Relaxed structures from a DFT study of SiH2I adsorbed on Si-terminated C54-TiSi2(111)

They can include metastable forms and reference structures, such as a clean host or a free molecule. Learned potentials proposed many of the starting structures, and made any amorphous part.

A slab (H2ISi49Ti24), relaxed in rev-vdW-DF2 with the first 30 atoms held:
76
Lattice="11.8869 0 0 -3.2621 11.4608 0 0 0 22.5" pbc="T T F"
Si 0.07 2.651 6
Si 6.014 2.651 6
Si 2.945 6.471 6
Si 8.889 6.471 6
Si -0.123 10.292 6
Si 5.82 10.292 6
Si 3.042 1.896 6.934
Si 8.986 1.896 6.934
Si -0.026 5.716 6.934
Si 5.917 5.716 6.934
Si 2.849 9.536 6.934
Si 8.792 9.536 6.934
Ti 5.072 0.384 7.256
Ti 11.016 0.384 7.256
Ti 2.004 4.204 7.256
Ti 7.947 4.204 7.256
Ti -1.065 8.024 7.256
Ti 4.879 8.024 7.256
Ti -0.968 3.448 8.19
Ti 4.975 3.448 8.19
Ti 1.907 7.269 8.19
Ti 7.85 7.269 8.19
Ti -1.162 11.089 8.19
Ti 4.782 11.089 8.19
Si 1.062 1.936 8.512
Si 7.005 1.936 8.512
Si 3.937 5.757 8.512
Si 9.88 5.757 8.512
Si 0.868 9.577 8.512
Si 6.812 9.577 8.512
Si 3.995 1.21 9.46
Si 9.934 1.211 9.456
Si 6.869 5.037 9.457
Si 0.912 5.05 9.451
Si -2.147 8.855 9.453
Si 3.804 8.852 9.455
Si 8.87 3.465 9.736
Si -0.156 7.286 9.736
Si 5.798 7.276 9.729
Si 2.727 11.094 9.73
Si 8.66 11.091 9.722
Si 2.887 3.465 9.753
Si -0.036 2.728 10.511
Si 5.934 2.719 10.502
Si 2.817 6.512 10.525
Si 8.77 6.522 10.541
Si -0.243 10.34 10.539
Si 5.699 10.344 10.538
Ti 1.98 1.172 11.105
Ti 7.926 1.182 11.133
Ti 4.872 5.001 11.148
Ti 1.798 8.829 11.131
Ti 7.738 8.826 11.12
Ti -1.075 5.009 11.151
Ti 4.936 0.442 11.893
Ti 10.855 0.443 11.886
Ti 7.797 4.295 11.883
Ti -1.23 8.101 11.895
Ti 4.757 8.114 11.877
Ti 1.833 4.3 11.997
Si -2.337 10.399 12.25
Si 3.776 2.693 12.328
Si 9.707 2.755 12.271
Si 0.718 6.604 12.274
Si 6.667 6.578 12.277
Si 3.613 10.388 12.253
Si 0.13 2.56 12.841
Si 6.137 2.631 12.857
Si 3.059 6.545 12.869
Si 9.002 6.454 12.903
Si -0.007 10.278 12.899
Si 5.942 10.261 12.905
H 1.758 4.414 14.042
Si 2.857 3.372 14.386
H 2.183 2.353 15.243
I 4.397 4.657 15.848

A slab (H2ISi49Ti24), relaxed in rev-vdW-DF2 with the first 30 atoms held:
76
Lattice="11.8869 0 0 -3.2621 11.4608 0 0 0 22.5" pbc="T T F"
Si 0.07 2.651 6
Si 6.014 2.651 6
Si 2.945 6.471 6
Si 8.889 6.471 6
Si -0.123 10.292 6
Si 5.82 10.292 6
Si 3.042 1.896 6.934
Si 8.986 1.896 6.934
Si -0.026 5.716 6.934
Si 5.917 5.716 6.934
Si 2.849 9.536 6.934
Si 8.792 9.536 6.934
Ti 5.072 0.384 7.256
Ti 11.016 0.384 7.256
Ti 2.004 4.204 7.256
Ti 7.947 4.204 7.256
Ti -1.065 8.024 7.256
Ti 4.879 8.024 7.256
Ti -0.968 3.448 8.19
Ti 4.975 3.448 8.19
Ti 1.907 7.269 8.19
Ti 7.85 7.269 8.19
Ti -1.162 11.089 8.19
Ti 4.782 11.089 8.19
Si 1.062 1.936 8.512
Si 7.005 1.936 8.512
Si 3.937 5.757 8.512
Si 9.88 5.757 8.512
Si 0.868 9.577 8.512
Si 6.812 9.577 8.512
Si 3.985 1.226 9.437
Si 9.945 1.212 9.456
Si 0.926 5.03 9.46
Si 6.868 5.031 9.456
Si -2.146 8.844 9.459
Si 3.807 8.851 9.458
Si 2.921 3.463 9.728
Si 8.861 3.452 9.733
Si -0.154 7.27 9.731
Si 5.799 7.278 9.738
Si 2.721 11.091 9.724
Si 8.678 11.094 9.735
Si -0.05 2.702 10.539
Si 2.831 6.515 10.542
Si 8.757 6.514 10.543
Si 5.716 10.343 10.531
Si -0.234 10.357 10.538
Si 5.879 2.707 10.561
Ti 1.996 1.193 11.138
Ti 7.937 1.18 11.118
Ti -1.077 5.002 11.127
Ti 4.863 5.01 11.113
Ti 1.794 8.806 11.096
Ti 7.746 8.826 11.147
Ti 4.933 0.434 11.918
Ti 10.879 0.452 11.892
Ti 1.881 4.256 11.903
Ti 7.782 4.251 11.901
Ti -1.209 8.075 11.908
Ti 4.738 8.093 11.904
Si 3.891 2.764 12.243
Si 0.752 6.558 12.247
Si 9.75 2.749 12.264
Si 6.682 6.562 12.268
Si -2.311 10.399 12.26
Si 3.587 10.376 12.256
Si 0.201 2.614 12.898
Si 3.082 6.44 12.905
Si 9.017 6.411 12.903
Si 0.02 10.193 12.88
Si 5.912 10.288 12.894
Si 6.249 2.47 12.985
Si 1.865 11.454 14.461
H 2.179 10.144 15.128
H 4.084 0.647 15.323
I 7.093 1.455 15.572

A slab (H2ISi49Ti24), relaxed in rev-vdW-DF2 with the first 30 atoms held:
76
Lattice="11.8869 0 0 -3.2621 11.4608 0 0 0 22.5" pbc="T T F"
Si 0.07 2.651 6
Si 6.014 2.651 6
Si 2.945 6.471 6
Si 8.889 6.471 6
Si -0.123 10.292 6
Si 5.82 10.292 6
Si 3.042 1.896 6.934
Si 8.986 1.896 6.934
Si -0.026 5.716 6.934
Si 5.917 5.716 6.934
Si 2.849 9.536 6.934
Si 8.792 9.536 6.934
Ti 5.072 0.384 7.256
Ti 11.016 0.384 7.256
Ti 2.004 4.204 7.256
Ti 7.947 4.204 7.256
Ti -1.065 8.024 7.256
Ti 4.879 8.024 7.256
Ti -0.968 3.448 8.19
Ti 4.975 3.448 8.19
Ti 1.907 7.269 8.19
Ti 7.85 7.269 8.19
Ti -1.162 11.089 8.19
Ti 4.782 11.089 8.19
Si 1.062 1.936 8.512
Si 7.005 1.936 8.512
Si 3.937 5.757 8.512
Si 9.88 5.757 8.512
Si 0.868 9.577 8.512
Si 6.812 9.577 8.512
Si 0.917 5.046 9.437
Si 4 1.211 9.458
Si 9.934 1.204 9.459
Si 6.876 5.033 9.456
Si -2.143 8.85 9.46
Si 3.799 8.851 9.456
Si 2.914 3.451 9.724
Si 8.872 3.454 9.735
Si -0.148 7.283 9.727
Si 5.792 7.272 9.733
Si 2.731 11.098 9.738
Si 8.664 11.091 9.731
Si -0.041 2.717 10.538
Si 5.909 2.702 10.531
Si 8.768 6.523 10.539
Si -0.238 10.335 10.541
Si 5.688 10.335 10.543
Si 2.81 6.527 10.56
Ti 1.987 1.166 11.096
Ti 7.939 1.185 11.146
Ti -1.073 5.013 11.138
Ti 4.868 5.001 11.118
Ti 1.794 8.83 11.113
Ti 7.741 8.823 11.127
Ti 10.871 0.434 11.908
Ti 4.931 0.452 11.904
Ti 1.865 4.255 11.918
Ti 7.81 4.272 11.892
Ti -1.188 8.077 11.902
Ti 4.714 8.072 11.9
Si 0.82 6.585 12.243
Si -2.317 10.379 12.247
Si 3.78 2.735 12.258
Si 9.77 2.758 12.258
Si 6.682 6.569 12.262
Si 3.614 10.383 12.268
Si 0.214 2.552 12.88
Si 6.107 2.646 12.894
Si 9.02 6.433 12.898
Si 5.949 10.232 12.902
Si 0.012 10.26 12.904
Si 3.179 6.293 12.983
Si 2.051 3.815 14.464
H 2.356 2.501 15.129
H 1.003 4.472 15.316
I 4.013 5.27 15.582

A slab (H2ISi49Ti24), relaxed in rev-vdW-DF2 with the first 30 atoms held:
76
Lattice="11.8869 0 0 -3.2621 11.4608 0 0 0 22.5" pbc="T T F"
Si 0.07 2.651 6
Si 6.014 2.651 6
Si 2.945 6.471 6
Si 8.889 6.471 6
Si -0.123 10.292 6
Si 5.82 10.292 6
Si 3.042 1.896 6.934
Si 8.986 1.896 6.934
Si -0.026 5.716 6.934
Si 5.917 5.716 6.934
Si 2.849 9.536 6.934
Si 8.792 9.536 6.934
Ti 5.072 0.384 7.256
Ti 11.016 0.384 7.256
Ti 2.004 4.204 7.256
Ti 7.947 4.204 7.256
Ti -1.065 8.024 7.256
Ti 4.879 8.024 7.256
Ti -0.968 3.448 8.19
Ti 4.975 3.448 8.19
Ti 1.907 7.269 8.19
Ti 7.85 7.269 8.19
Ti -1.162 11.089 8.19
Ti 4.782 11.089 8.19
Si 1.062 1.936 8.512
Si 7.005 1.936 8.512
Si 3.937 5.757 8.512
Si 9.88 5.757 8.512
Si 0.868 9.577 8.512
Si 6.812 9.577 8.512
Si 3.98 1.222 9.438
Si 9.946 1.21 9.457
Si 0.924 5.033 9.456
Si 6.873 5.027 9.462
Si -2.147 8.843 9.454
Si 3.808 8.85 9.459
Si 8.865 3.449 9.737
Si 2.917 3.463 9.727
Si -0.154 7.273 9.726
Si 5.802 7.273 9.741
Si 2.717 11.091 9.727
Si 8.68 11.094 9.731
Si -0.053 2.707 10.539
Si 5.895 2.682 10.547
Si 2.831 6.511 10.544
Si 8.758 6.516 10.544
Si 5.719 10.339 10.529
Si -0.253 10.363 10.567
Ti 1.982 1.196 11.106
Ti 7.95 1.173 11.119
Ti -1.08 5.004 11.126
Ti 4.87 4.998 11.133
Ti 1.792 8.815 11.097
Ti 7.754 8.831 11.151
Ti 4.914 0.424 11.928
Ti 10.9 0.44 11.899
Ti 1.855 4.273 11.9
Ti 7.808 4.259 11.904
Ti -1.207 8.08 11.896
Ti 4.74 8.087 11.903
Si 3.802 2.759 12.219
Si 0.749 6.57 12.238
Si 9.757 2.737 12.269
Si 6.691 6.566 12.268
Si -2.225 10.406 12.259
Si 3.587 10.375 12.257
Si 0.212 2.602 12.898
Si 6.148 2.589 12.906
Si 9.027 6.426 12.906
Si 3.071 6.453 12.909
Si 5.917 10.283 12.889
Si 0.133 10.128 12.981
Si 5.336 0.246 14.485
H 6.674 0.338 15.168
H 4.416 1.093 15.316
I 1.272 9.416 15.573

A slab (H2ISi49Ti24), relaxed in rev-vdW-DF2 with the first 30 atoms held:
76
Lattice="11.8869 0 0 -3.2621 11.4608 0 0 0 22.5" pbc="T T F"
Si 0.07 2.651 6
Si 6.014 2.651 6
Si 2.945 6.471 6
Si 8.889 6.471 6
Si -0.123 10.292 6
Si 5.82 10.292 6
Si 3.042 1.896 6.934
Si 8.986 1.896 6.934
Si -0.026 5.716 6.934
Si 5.917 5.716 6.934
Si 2.849 9.536 6.934
Si 8.792 9.536 6.934
Ti 5.072 0.384 7.256
Ti 11.016 0.384 7.256
Ti 2.004 4.204 7.256
Ti 7.947 4.204 7.256
Ti -1.065 8.024 7.256
Ti 4.879 8.024 7.256
Ti -0.968 3.448 8.19
Ti 4.975 3.448 8.19
Ti 1.907 7.269 8.19
Ti 7.85 7.269 8.19
Ti -1.162 11.089 8.19
Ti 4.782 11.089 8.19
Si 1.062 1.936 8.512
Si 7.005 1.936 8.512
Si 3.937 5.757 8.512
Si 9.88 5.757 8.512
Si 0.868 9.577 8.512
Si 6.812 9.577 8.512
Si 6.855 5.049 9.45
Si 3.992 1.21 9.454
Si 9.941 1.209 9.462
Si 0.927 5.037 9.457
Si -2.139 8.848 9.456
Si 3.797 8.856 9.452
Si 2.926 3.463 9.735
Si -0.146 7.274 9.728
Si 5.788 7.285 9.736
Si 2.717 11.091 9.721
Si 8.671 11.09 9.727
Si 8.831 3.464 9.752
Si -0.01 2.723 10.51
Si 5.905 2.729 10.519
Si 2.827 6.522 10.541
Si 8.759 6.506 10.525
Si -0.245 10.342 10.54
Si 5.697 10.335 10.537
Ti 1.985 1.183 11.129
Ti 7.923 1.172 11.106
Ti -1.068 5.006 11.146
Ti 4.867 5.011 11.143
Ti 1.796 8.826 11.12
Ti 7.742 8.828 11.132
Ti 4.911 0.443 11.884
Ti 10.886 0.434 11.89
Ti 1.857 4.289 11.885
Ti -1.183 8.108 11.88
Ti 4.709 8.102 11.894
Ti 7.772 4.292 11.993
Si -2.322 10.385 12.248
Si 9.734 2.691 12.31
Si 3.78 2.754 12.267
Si 0.73 6.575 12.276
Si 6.652 6.601 12.278
Si 3.604 10.4 12.25
Si 6.096 2.542 12.86
Si 0.211 2.606 12.866
Si 3.066 6.442 12.903
Si 8.979 6.563 12.865
Si 0.007 10.254 12.907
Si 5.928 10.292 12.9
H 7.726 4.393 14.022
Si 8.989 3.552 14.359
H 9.879 4.453 15.15
I 8.068 1.843 15.912
